Relaxed point defects in HgMg3Se4 (Pmn21)

Each is one defect in a periodic cell, named by the atoms that it adds and removes. Nearby atoms may have rearranged, and its site needn't be the most stable one. Unless it was free, the lattice is the bulk crystal's, which may come from another functional.

Se in place of one Mg atom (Hg6Mg17Se25, charge +1, atomic moments summing to 0.6 μB), relaxed in r2SCAN+rVV10:
48
Lattice="0 7.3288 -6.8954 8.4624 0 -6.8954 -8.4624 -7.3288 -6.8954" pbc="T T T"
Se -0.006 -1.204 -17.979
Se -0.038 1.761 -17.126
Se 0.001 -6.042 -14.651
Se -2.219 -2.484 -14.689
Se 2.238 -2.493 -14.656
Se 6.276 4.872 -14.677
Se -0.002 1.222 -14.64
Se -4.22 1.227 -14.51
Se 4.252 1.232 -14.52
Mg -2.121 -4.907 -13.853
Hg 0.003 -1.444 -13.75
Mg -4.253 -1.222 -13.798
Mg -2.126 2.509 -13.812
Mg 2.145 2.495 -13.826
Se -1.989 2.512 -11.255
Se 2.049 2.464 -11.277
Se 4.209 5.994 -11.255
Se -2.28 -4.825 -11.234
Se 2.234 -4.832 -11.201
Se -4.243 -1.314 -11.243
Se 4.252 -1.289 -11.226
Se 6.414 2.495 -11.22
Se -0.004 -1.221 -11.106
Mg 2.099 4.852 -10.359
Mg 6.341 4.903 -10.357
Mg -6.361 -2.408 -10.317
Mg -2.132 -2.404 -10.334
Mg 2.141 -2.387 -10.337
Mg 0.028 1.229 -10.345
Hg 4.236 1.238 -10.339
Hg -4.493 -6.259 -10.245
Hg -3.975 1.102 -10.245
Se -2.151 -2.438 -7.793
Se 2.156 -2.45 -7.791
Se -0.005 1.324 -7.795
Se 2.179 4.859 -7.798
Se 4.211 1.225 -7.659
Mg -6.365 -4.901 -6.907
Mg -4.193 -1.209 -6.874
Mg 4.222 -1.213 -6.926
Mg -2.093 2.482 -6.883
Mg 2.107 2.464 -6.912
Hg 0.013 -1.16 -6.825
Hg 0.004 6.073 -6.832
Se 2.013 2.53 -4.342
Se 0.01 -1.192 -4.175
Mg -2.105 -2.419 -3.435
Mg -0.018 1.25 -3.425

Se in place of one Mg atom (Hg6Mg17Se25, charge -1, atomic moments summing to 0.6 μB), loosely relaxed in r2SCAN+rVV10:
48
Lattice="0 7.3288 -6.8954 8.4624 0 -6.8954 -8.4624 -7.3288 -6.8954" pbc="T T T"
Se -0.005 -1.019 -17.914
Se 0.056 1.288 -14.798
Se 2.192 -2.504 -14.651
Se 6.368 4.835 -14.685
Se -2.069 -2.512 -14.638
Se 4.288 1.192 -14.469
Se -4.182 1.16 -14.402
Mg -1.965 2.365 -13.77
Mg 2.091 2.364 -13.785
Mg -1.896 -4.928 -13.734
Mg -4.134 -1.323 -13.712
Hg 0.05 -1.049 -13.731
Se -3.114 -4.448 -11.422
Se -0.732 -5.03 -11.234
Se 2.052 -4.883 -11.247
Se 4.28 -1.34 -11.225
Se -2.012 2.445 -11.196
Se 2.074 2.446 -11.208
Se 6.389 2.522 -11.224
Se 4.252 6.006 -11.212
Se -4.216 -1.223 -11.144
Se 0.048 -1.235 -11.031
Mg 2.167 -2.511 -10.357
Mg -2.069 -2.421 -10.252
Mg -6.399 -2.336 -10.313
Mg 0.029 1.208 -10.303
Hg 4.255 1.175 -10.305
Hg -4.276 1.272 -10.251
Mg 2.156 4.837 -10.309
Mg 6.443 4.942 -10.304
Hg -4.595 -6.293 -10.068
Se -8.359 -6.146 -7.877
Se 2.27 -2.54 -7.778
Se -2.131 -2.528 -7.72
Se 0.077 1.279 -7.739
Se 2.256 4.815 -7.749
Se 4.364 1.173 -7.645
Mg -6.345 -4.905 -6.886
Mg -4.209 -1.277 -6.899
Hg 0.096 -1.276 -6.904
Mg 4.307 -1.265 -6.904
Mg -2.054 2.442 -6.89
Mg 2.239 2.406 -6.885
Hg 0.079 6.048 -6.687
Se 1.928 2.553 -4.331
Se 0.057 -1.247 -4.216
Mg -2.059 -2.477 -3.457
Mg -0.064 1.205 -3.503

Mg in place of one Se atom (Hg6Mg19Se23, charge +2), relaxed in r2SCAN+rVV10:
48
Lattice="0 7.3288 -6.8954 8.4624 0 -6.8954 -8.4624 -7.3288 -6.8954" pbc="T T T"
Se 0.001 -1.271 -17.949
Mg 0.103 1.157 -17.232
Se 4.214 1.348 -14.782
Se 0.241 1.088 -14.684
Se 6.236 4.838 -14.676
Se -0.086 -6.153 -14.639
Se -2.26 -2.481 -14.608
Se 2.247 -2.636 -14.464
Se -4.114 1.26 -14.449
Mg -1.754 2.306 -13.824
Mg -2.111 -4.886 -13.739
Mg 2.218 2.394 -13.675
Hg -0.094 -1.388 -13.609
Mg -4.261 -1.207 -13.553
Se 4.161 -1.486 -11.347
Se -2.29 2.399 -11.292
Se -1.9 -4.773 -11.159
Se 6.306 2.432 -11.208
Se 4.197 5.946 -11.157
Se 1.915 2.423 -11.131
Se -0.043 -1.303 -10.965
Se -4.319 -1.041 -11.024
Hg -5.389 1.832 -10.601
Hg -3.927 -6.248 -10.37
Mg -6.297 -2.394 -10.271
Mg -0.189 1.188 -10.273
Mg 6.34 4.846 -10.28
Mg 2.104 -2.452 -10.206
Mg -2.283 -2.367 -10.245
Mg 2.074 4.83 -10.207
Hg 4.117 1.475 -10.087
Mg -6.351 -5.096 -8.263
Se -2.3 -2.574 -7.652
Se 2.095 -2.534 -7.687
Se -0.047 1.293 -7.695
Se 2.233 4.787 -7.636
Se 4.196 1.172 -7.481
Mg -4.26 -0.959 -7.035
Mg -2.203 2.436 -6.9
Mg 4.189 -1.305 -6.844
Hg -0.07 -1.213 -6.81
Hg -0.013 5.938 -6.85
Mg 2.061 2.395 -6.72
Mg -4.301 -3.784 -5.902
Se -0.028 -1.31 -4.151
Se 2.068 2.39 -4.042
Mg -2.142 -2.543 -3.445
Mg -0.192 1.099 -3.418

Mg in place of one Se atom (Hg6Mg19Se23, charge +4), loosely relaxed in r2SCAN+rVV10:
48
Lattice="0 7.3288 -6.8954 8.4624 0 -6.8954 -8.4624 -7.3288 -6.8954" pbc="T T T"
Se -0.175 -1.075 -17.822
Mg -2.247 0.088 -16.528
Se -2.126 -2.267 -14.834
Se -3.929 1.205 -14.798
Se 0.018 -5.965 -14.457
Se 4.191 1.224 -14.523
Se 6.19 4.807 -14.488
Mg -2.18 -4.697 -13.826
Mg -4.144 -1.105 -13.669
Hg 0.147 -1.857 -13.523
Mg 2.582 2.778 -13.46
Mg 0.205 -6.063 -11.807
Se 2.352 -4.851 -11.473
Se -4.173 -1.391 -11.172
Se 6.349 2.195 -11.22
Se -2.004 -4.884 -11.137
Se 4.266 -1.398 -11.094
Se 4.312 6.145 -11.1
Se 0.041 -1.34 -11.019
Se -1.974 2.42 -11.048
Se 2.105 2.516 -11.035
Hg -4.54 -5.746 -10.922
Mg 6.331 4.565 -10.586
Mg 2.172 -2.573 -10.264
Mg -6.408 -2.264 -10.347
Hg -4.152 1.082 -10.256
Mg 0.085 1.132 -10.328
Hg 4.138 1.041 -10.164
Mg -2.093 -2.449 -10.148
Mg 2.207 4.919 -10.144
Se -6.121 -2.415 -7.83
Se 0.024 1.241 -7.788
Se 2.156 -2.393 -7.699
Se -2.109 -2.354 -7.628
Se 2.261 4.969 -7.591
Se 4.21 1.332 -7.504
Mg -6.107 -4.868 -7.165
Hg -0.056 5.92 -6.96
Mg -2.077 2.314 -6.898
Mg 2.012 2.513 -6.915
Mg 4.199 -1.119 -6.827
Mg -4.17 -1.129 -6.727
Hg 0.062 -1.118 -6.592
Mg -2.57 -4.51 -6.508
Se 1.691 2.65 -4.327
Se 0.057 -1.29 -3.974
Mg -2.089 -2.5 -3.268
Mg -0.092 1.116 -3.276

Mg in place of one Se atom (Hg6Mg19Se23, charge -2), relaxed in r2SCAN+rVV10:
48
Lattice="0 7.3288 -6.8954 8.4624 0 -6.8954 -8.4624 -7.3288 -6.8954" pbc="T T T"
Se 0.011 -1.235 -18.062
Mg -0.047 1.193 -17.191
Se -2.199 -2.463 -14.774
Se -0.047 1.057 -14.652
Se -0.02 -5.991 -14.609
Se -4.22 1.244 -14.589
Se 4.202 1.216 -14.628
Se 6.074 4.912 -14.623
Mg 1.983 2.389 -13.998
Mg -2.017 2.481 -13.983
Mg -4.18 -1.209 -13.856
Mg -2.149 -4.808 -13.813
Hg -0.04 -2.203 -12.84
Se 4.121 -1.337 -11.365
Se 1.981 2.445 -11.394
Se -2.064 2.454 -11.39
Se 1.976 -4.851 -11.304
Se -4.103 -1.264 -11.291
Se 6.426 2.417 -11.292
Se -2.08 -4.818 -11.225
Se 4.17 5.928 -11.228
Mg 1.788 -2.288 -10.704
Mg -0.058 0.956 -10.625
Mg -1.815 -2.257 -10.526
Hg 4.156 1.201 -10.473
Hg -4.263 -6.14 -10.375
Mg -6.259 -2.372 -10.384
Hg -4.275 1.302 -10.435
Mg 6.371 4.838 -10.395
Mg 2.027 4.758 -10.235
Mg 0.093 -0.969 -8.244
Se 2.141 -2.595 -8.146
Se -0.116 1.632 -8.084
Se -6.226 -2.449 -7.867
Se -2.015 -2.392 -7.898
Se 4.25 1.253 -7.771
Se 2.201 4.821 -7.684
Mg -4.161 -1.259 -7.056
Mg -6.322 -4.815 -6.979
Hg -0.077 6.06 -6.98
Mg 3.969 -1.174 -6.949
Mg 2.07 2.347 -6.912
Mg -2.202 2.492 -6.947
Hg 1.461 -0.309 -5.842
Se 1.992 2.523 -4.309
Se -0.158 -1.326 -3.772
Mg -2.325 -2.561 -3.404
Mg -0.047 1.188 -3.351

Mg in place of one Se atom (Hg6Mg19Se23, charge +3, atomic moments summing to 0.5 μB), relaxed in r2SCAN+rVV10:
48
Lattice="0 7.3288 -6.8954 8.4624 0 -6.8954 -8.4624 -7.3288 -6.8954" pbc="T T T"
Se -0.039 -1.39 -18.028
Mg -0.324 0.92 -17.188
Se 0.245 1.073 -14.751
Se 4.223 1.363 -14.729
Se 6.179 4.847 -14.669
Se -0.094 -6.133 -14.589
Se -2.258 -2.487 -14.627
Se 2.237 -2.628 -14.439
Se -4.121 1.277 -14.417
Mg -1.754 2.315 -13.941
Mg -2.156 -4.889 -13.76
Mg 2.169 2.435 -13.739
Hg -0.105 -1.395 -13.631
Mg -4.272 -1.218 -13.638
Se 4.182 -1.474 -11.358
Se -2.073 2.514 -11.367
Se -2.015 -4.778 -11.176
Se 1.949 2.413 -11.191
Se 6.292 2.382 -11.219
Se -4.311 -1.191 -11.089
Se 4.195 5.944 -11.117
Se -0.09 -1.245 -10.992
Hg -4.574 1.5 -10.555
Hg -4.075 -6.225 -10.391
Mg -0.109 1.212 -10.257
Mg 6.315 4.774 -10.293
Mg -6.354 -2.386 -10.21
Mg -2.243 -2.394 -10.21
Mg 2.077 4.8 -10.222
Mg 2.1 -2.037 -10.085
Hg 4.114 1.455 -10.093
Mg -6.363 -5.09 -8.239
Se -0.035 1.308 -7.698
Se 2.215 4.773 -7.66
Se -2.3 -2.546 -7.641
Se 2.067 -2.479 -7.644
Se 4.162 1.17 -7.491
Mg -4.275 -0.974 -7.04
Hg -0.033 5.932 -6.963
Mg -2.157 2.464 -6.891
Mg 4.167 -1.281 -6.781
Hg -0.11 -1.164 -6.747
Mg 2.055 2.408 -6.696
Mg -4.284 -3.798 -5.867
Se -0.005 -1.281 -4.114
Se 2.015 2.414 -4.018
Mg -2.126 -2.457 -3.409
Mg -0.21 1.111 -3.366

Mg in place of one Se atom (Hg6Mg19Se23, charge -1, atomic moments summing to 0.3 μB), relaxed in r2SCAN+rVV10:
48
Lattice="0 7.3288 -6.8954 8.4624 0 -6.8954 -8.4624 -7.3288 -6.8954" pbc="T T T"
Se -0.015 -1.258 -18.048
Mg -0.057 1.147 -17.169
Se 2.154 -2.448 -14.676
Se -0.028 -6.025 -14.619
Se -2.111 -2.438 -14.649
Se -0.04 1.048 -14.617
Se -4.221 1.214 -14.621
Se 4.195 1.224 -14.645
Se 6.093 4.895 -14.648
Mg 1.989 2.42 -14.027
Mg -2.043 2.465 -14.02
Mg -4.191 -1.235 -13.852
Mg -2.139 -4.837 -13.821
Hg -0.027 -1.769 -12.713
Se 4.189 -1.305 -11.413
Se -2.119 2.483 -11.432
Se 2.025 2.473 -11.424
Se 1.946 -4.922 -11.345
Se -4.205 -1.267 -11.281
Se 6.439 2.439 -11.292
Se -2.069 -4.867 -11.238
Se 4.202 5.91 -11.235
Mg 1.972 -2.421 -10.787
Mg -2.008 -2.372 -10.554
Mg -0.063 1.163 -10.649
Hg 4.197 1.214 -10.471
Hg -4.295 -6.169 -10.401
Hg -4.279 1.296 -10.422
Mg -6.329 -2.391 -10.317
Mg 6.381 4.832 -10.302
Mg 2.052 4.768 -10.235
Se 2.121 -2.565 -8.227
Se -0.12 1.566 -8.1
Se -2.028 -2.398 -7.958
Mg 0.089 -0.997 -8.04
Se 4.255 1.252 -7.788
Se 2.193 4.802 -7.693
Mg -4.185 -1.26 -7.102
Mg -6.327 -4.864 -7.014
Mg 3.998 -1.185 -6.98
Mg -2.203 2.491 -6.952
Hg -0.072 6.048 -6.965
Mg 2.078 2.345 -6.926
Hg 1.559 -0.291 -5.786
Se 1.982 2.515 -4.309
Se -0.134 -1.335 -3.815
Mg -2.302 -2.54 -3.419
Mg -0.062 1.174 -3.35

Hg in place of one Se atom (Hg7Mg18Se23, charge +2), loosely relaxed in r2SCAN+rVV10:
48
Lattice="0 7.3288 -6.8954 8.4624 0 -6.8954 -8.4624 -7.3288 -6.8954" pbc="T T T"
Se -0.026 -1.187 -17.913
Hg -0.238 0.994 -15.207
Se -2.225 -2.413 -14.715
Se 2.236 -2.408 -14.717
Se -4.18 1.209 -14.659
Se 6.197 4.815 -14.639
Se 4.216 1.2 -14.545
Se -0.019 -6.03 -14.429
Mg -2.262 -4.812 -13.816
Mg -4.247 -1.164 -13.752
Mg -2.305 2.581 -13.705
Mg 2.343 2.598 -13.662
Hg 0.015 -1.724 -13.585
Mg 0.011 -6.102 -11.711
Se 2.13 -4.816 -11.297
Se 4.175 5.956 -11.25
Se -2.107 -4.831 -11.234
Se -4.223 -1.318 -11.218
Se 4.211 -1.314 -11.18
Se 6.401 2.438 -11.151
Se -2.052 2.453 -11.212
Se 2.004 2.454 -11.194
Se -0.018 -1.224 -11.052
Hg -4.3 -6.192 -10.477
Mg -6.348 -2.435 -10.393
Mg 6.305 4.869 -10.392
Mg -2.134 -2.453 -10.3
Mg 2.105 -2.455 -10.322
Hg -4.232 1.164 -10.32
Mg -0.029 1.22 -10.3
Hg 4.201 1.197 -10.285
Mg 2.082 4.854 -10.286
Se 2.065 -2.467 -7.768
Se -0.041 1.308 -7.754
Se -2.14 -2.433 -7.748
Se 2.213 4.832 -7.722
Se 4.154 1.208 -7.623
Mg -6.22 -4.826 -6.982
Mg 4.15 -1.232 -6.91
Hg -0.037 5.847 -6.858
Mg -4.192 -1.206 -6.821
Mg -2.133 2.419 -6.823
Mg 2.055 2.427 -6.828
Hg -0.019 -1.12 -6.69
Se 1.971 2.464 -4.261
Se -0.029 -1.212 -4.056
Mg -2.154 -2.473 -3.412
Mg -0.043 1.219 -3.283

Hg in place of one Se atom (Hg7Mg18Se23, charge +4), relaxed in r2SCAN+rVV10:
48
Lattice="0 7.3288 -6.8954 8.4624 0 -6.8954 -8.4624 -7.3288 -6.8954" pbc="T T T"
Se -0.187 -0.963 -17.784
Hg -1.886 0.384 -16.296
Se -2.188 -2.46 -14.766
Se 2.271 -2.363 -14.664
Se -3.776 1.124 -14.67
Se 0.07 -6.017 -14.543
Se 4.196 1.23 -14.476
Se 6.156 4.807 -14.471
Mg -2.203 -4.866 -13.957
Mg -4.098 -1.206 -13.604
Hg 0.016 -1.891 -13.496
Mg 2.511 2.72 -13.448
Mg -2.556 2.827 -13.26
Mg 0.226 -5.967 -11.886
Se 2.447 -4.837 -11.639
Se -1.984 -4.732 -11.335
Se 6.366 2.336 -11.158
Se 4.174 6.035 -11.207
Hg -4.386 -6.005 -11.093
Se 4.254 -1.363 -11.091
Se -4.195 -1.313 -11.105
Se 0.029 -1.318 -10.996
Se 2.063 2.5 -11.022
Se -1.938 2.447 -10.924
Mg 6.271 4.731 -10.497
Mg 2.158 -2.598 -10.359
Mg -6.402 -2.198 -10.268
Mg -2.116 -2.423 -10.157
Mg 0.095 1.116 -10.217
Hg 4.166 1.102 -10.215
Hg -4.17 1.163 -10.205
Mg 2.135 4.895 -10.14
Se 2.055 -2.517 -7.788
Se 0.02 1.231 -7.674
Se -2.156 -2.413 -7.626
Se 2.272 4.937 -7.578
Se 4.126 1.242 -7.529
Mg -6.065 -4.858 -7.367
Hg -0.063 5.932 -7.254
Mg 4.065 -1.213 -6.903
Mg -2.088 2.335 -6.833
Mg 2.009 2.51 -6.81
Mg -4.181 -1.137 -6.723
Hg 0.026 -1.202 -6.612
Se 1.897 2.67 -4.206
Se 0.012 -1.26 -3.975
Mg -0.035 1.186 -3.392
Mg -2.127 -2.463 -3.241

Hg in place of one Se atom (Hg7Mg18Se23, charge -2), relaxed in r2SCAN+rVV10:
48
Lattice="0 7.3288 -6.8954 8.4624 0 -6.8954 -8.4624 -7.3288 -6.8954" pbc="T T T"
Se -0.024 -1.312 -18.006
Mg -0.045 1.091 -17.128
Se -0.012 -6.048 -14.663
Se -2.102 -2.464 -14.652
Se 2.21 -2.484 -14.63
Se -0.028 1 -14.588
Se 4.259 1.144 -14.558
Se -4.168 1.237 -14.606
Se 5.983 5.064 -14.533
Mg 2.025 2.329 -14.001
Mg -1.987 2.485 -14.014
Mg -2.125 -4.869 -13.854
Mg -4.098 -1.182 -13.797
Hg -0.004 -2.023 -12.617
Se 4.238 -1.351 -11.362
Se -2.204 2.509 -11.426
Se 2.114 2.516 -11.413
Se 1.989 -5.058 -11.335
Se -2.073 -4.998 -11.262
Se -4.184 -1.326 -11.232
Se 6.407 2.42 -11.225
Se 4.129 5.912 -11.218
Mg 2.114 -2.588 -10.695
Mg -2.097 -2.576 -10.453
Mg -0.049 1.571 -10.494
Hg -4.332 -6.23 -10.379
Hg 4.176 1.13 -10.393
Mg -6.335 -2.438 -10.27
Hg -4.241 1.213 -10.298
Mg 6.313 4.832 -10.302
Mg 2.005 4.809 -10.19
Hg 0.16 -0.824 -9.276
Se 2.26 -2.724 -8.169
Se -0.156 2.266 -8.102
Se -1.939 -2.429 -7.911
Se 4.191 1.307 -7.725
Se 2.271 4.954 -7.653
Mg -4.082 -1.36 -7.057
Mg -6.313 -4.913 -7.013
Mg 3.82 -1.11 -6.901
Mg 2.044 2.474 -6.888
Mg -2.274 2.632 -6.868
Hg -0.083 6.002 -6.943
Hg 1.102 -0.266 -6.338
Se 2.001 2.495 -4.292
Se -0.141 -1.361 -3.929
Mg -0.03 1.118 -3.415
Mg -2.245 -2.554 -3.274

Hg in place of one Se atom (Hg7Mg18Se23, charge +3, atomic moments summing to 0.6 μB), relaxed in r2SCAN+rVV10:
48
Lattice="0 7.3288 -6.8954 8.4624 0 -6.8954 -8.4624 -7.3288 -6.8954" pbc="T T T"
Se -0.09 -1.158 -17.91
Hg -1.195 0.505 -15.745
Se -2.22 -2.405 -14.708
Se 2.256 -2.377 -14.723
Se -4.098 1.179 -14.743
Se 6.169 4.801 -14.605
Se 4.269 1.226 -14.511
Se 0.032 -6.005 -14.44
Mg -2.211 -4.818 -13.812
Mg -4.225 -1.151 -13.687
Mg -2.402 2.664 -13.614
Hg 0.057 -1.756 -13.549
Mg 2.571 2.744 -13.525
Mg 0.107 -6.056 -11.737
Se 2.236 -4.807 -11.369
Se -2.066 -4.844 -11.203
Se -4.208 -1.296 -11.174
Se 4.225 -1.322 -11.158
Se 6.408 2.393 -11.151
Se -2.008 2.452 -11.172
Se 4.167 5.939 -11.249
Se 2.04 2.471 -11.116
Se -0.012 -1.252 -11.038
Hg -4.377 -6.182 -10.658
Mg -6.356 -2.368 -10.376
Mg 6.269 4.792 -10.405
Mg 2.122 -2.476 -10.321
Mg -2.132 -2.448 -10.259
Hg -4.188 1.186 -10.26
Mg 0.007 1.191 -10.298
Hg 4.206 1.16 -10.252
Mg 2.09 4.863 -10.211
Se 2.072 -2.444 -7.769
Se 0.014 1.279 -7.756
Se -2.134 -2.408 -7.716
Se 4.188 1.249 -7.587
Se 2.222 4.872 -7.643
Mg -6.158 -4.799 -7.043
Hg -0.074 5.907 -7.022
Mg 4.138 -1.19 -6.915
Mg -4.181 -1.172 -6.794
Mg -2.053 2.391 -6.82
Mg 2.064 2.441 -6.826
Hg 0 -1.129 -6.644
Se 1.939 2.526 -4.257
Se -0.013 -1.223 -4.015
Mg -2.145 -2.474 -3.384
Mg -0.034 1.208 -3.292

Hg in place of one Se atom (Hg7Mg18Se23, charge -1, atomic moments summing to 0.6 μB), relaxed in r2SCAN+rVV10:
48
Lattice="0 7.3288 -6.8954 8.4624 0 -6.8954 -8.4624 -7.3288 -6.8954" pbc="T T T"
Se -0.005 -1.302 -18.001
Mg -0.02 1.105 -17.106
Se -0.017 -6.01 -14.656
Se 2.181 -2.484 -14.668
Se 6.164 4.975 -14.69
Se -2.134 -2.477 -14.647
Se -0.025 1.004 -14.578
Se -4.184 1.232 -14.57
Se 4.232 1.198 -14.56
Mg 1.991 2.361 -13.974
Mg -1.989 2.456 -13.979
Mg -2.159 -4.878 -13.841
Mg -4.132 -1.198 -13.809
Hg -0.027 -2.091 -12.636
Se 4.163 -1.296 -11.376
Se -2.15 2.513 -11.373
Se 2.094 2.549 -11.375
Se -2.058 -5.013 -11.256
Se 2.005 -5.012 -11.291
Se 4.208 5.957 -11.283
Se -4.204 -1.313 -11.246
Se 6.387 2.448 -11.209
Mg 2.034 -2.531 -10.688
Mg -2.177 -2.616 -10.435
Hg 4.172 1.176 -10.367
Mg -0.02 1.6 -10.397
Hg -4.279 -6.208 -10.325
Mg -6.323 -2.469 -10.295
Hg -4.239 1.222 -10.306
Mg 6.332 4.849 -10.286
Mg 2.108 4.884 -10.286
Hg -0.034 -0.904 -9.374
Se 2.214 -2.622 -8.097
Se -2.005 -2.442 -7.875
Se -0.076 1.851 -7.849
Se 4.162 1.241 -7.693
Se 2.23 4.965 -7.742
Mg -4.154 -1.314 -7.081
Mg -6.312 -4.881 -6.976
Mg 4.047 -1.214 -6.964
Mg -2.262 2.602 -6.853
Mg 2.137 2.577 -6.867
Hg -0.041 6.112 -6.871
Hg 0.933 -0.502 -6.427
Se 2.036 2.454 -4.315
Se -0.072 -1.271 -3.986
Mg -2.265 -2.467 -3.461
Mg -0.029 1.206 -3.404
